Relaxed crystal structures

Zn2AlO2N (Cmc21), relaxed in r2SCANh:
{"group": "Cmc2_1", "cell": {"a": 9.447, "b": 5.522, "c": 5.155}, "sites": [["Zn", "8b", 0.1596, 0.1748, 0], ["Al", "4a", 0, 0.3406, 0.4965], ["O", "8b", 0.155, 0.1761, 0.6044], ["N", "4a", 0, 0.3548, 0.1403]]}

ZnAlON (I41md), relaxed in r2SCANh:
{"group": "I4_1md", "cell": {"a": 4.057, "c": 8.849}, "sites": [["Zn", "4a", 0, 0, 0], ["O", "4a", 0, 0, 0.3206], ["Al", "4a", 0, 0, 0.5398], ["N", "4a", 0, 0, 0.7652]]}

MgAlON (I41md), relaxed in r2SCANh:
{"group": "I4_1md", "cell": {"a": 4.109, "c": 8.367}, "sites": [["Mg", "4a", 0, 0, 0], ["O", "4a", 0, 0, 0.2795], ["Al", "4a", 0, 0, 0.5191], ["N", "4a", 0, 0, 0.7473]]}

ZnAlON (I41md), relaxed in r2SCANh:
{"group": "I4_1md", "cell": {"a": 5.92, "c": 8.229}, "sites": [["Al", "8b", 0, 0.2399, 0], ["Zn", "8b", 0, 0.2723, 0.491], ["N", "8b", 0, 0.2686, 0.2377], ["O", "8b", 0, 0.2194, 0.7514]]}

ZnAlON (I212121), relaxed in r2SCANh:
{"group": "I2_12_12_1", "cell": {"a": 4.503, "b": 4.565, "c": 8.553}, "sites": [["Zn", "4c", 0, 0.25, 0.1386], ["Al", "4c", 0, 0.25, 0.6274], ["N", "4a", 0.2828, 0, 0.25], ["O", "4b", 0.25, 0.5467, 0]]}

ZnAlON (Pna21), relaxed in r2SCANh:
{"group": "Pna2_1", "cell": {"a": 5.396, "b": 6.346, "c": 5.158}, "sites": [["Al", "4a", 0.0769, 0.1217, 0], ["Zn", "4a", 0.0907, 0.6373, -0.0164], ["N", "4a", 0.072, 0.1084, 0.3557], ["O", "4a", 0.0993, 0.6462, 0.3956]]}

ZnAlON (Pna21), relaxed in r2SCANh:
{"group": "Pna2_1", "cell": {"a": 5.52, "b": 6.318, "c": 5.047}, "sites": [["Al", "4a", 0.0771, 0.1299, 0], ["Zn", "4a", 0.0741, 0.6119, 0.0131], ["O", "4a", 0.0622, 0.1055, 0.3596], ["N", "4a", 0.1054, 0.6413, 0.3991]]}

ZnAlON (P41212), relaxed in r2SCANh:
{"group": "P4_12_12", "cell": {"a": 5.772, "c": 8.689}, "sites": [["Al", "8b", 0.2474, -0.0073, 0.116], ["Zn", "8b", 0.745, 0.0069, 0.1461], ["N", "8b", 0.0036, 0.2454, 0.1126], ["O", "8b", 0.4702, 0.2442, 0.1036]]}
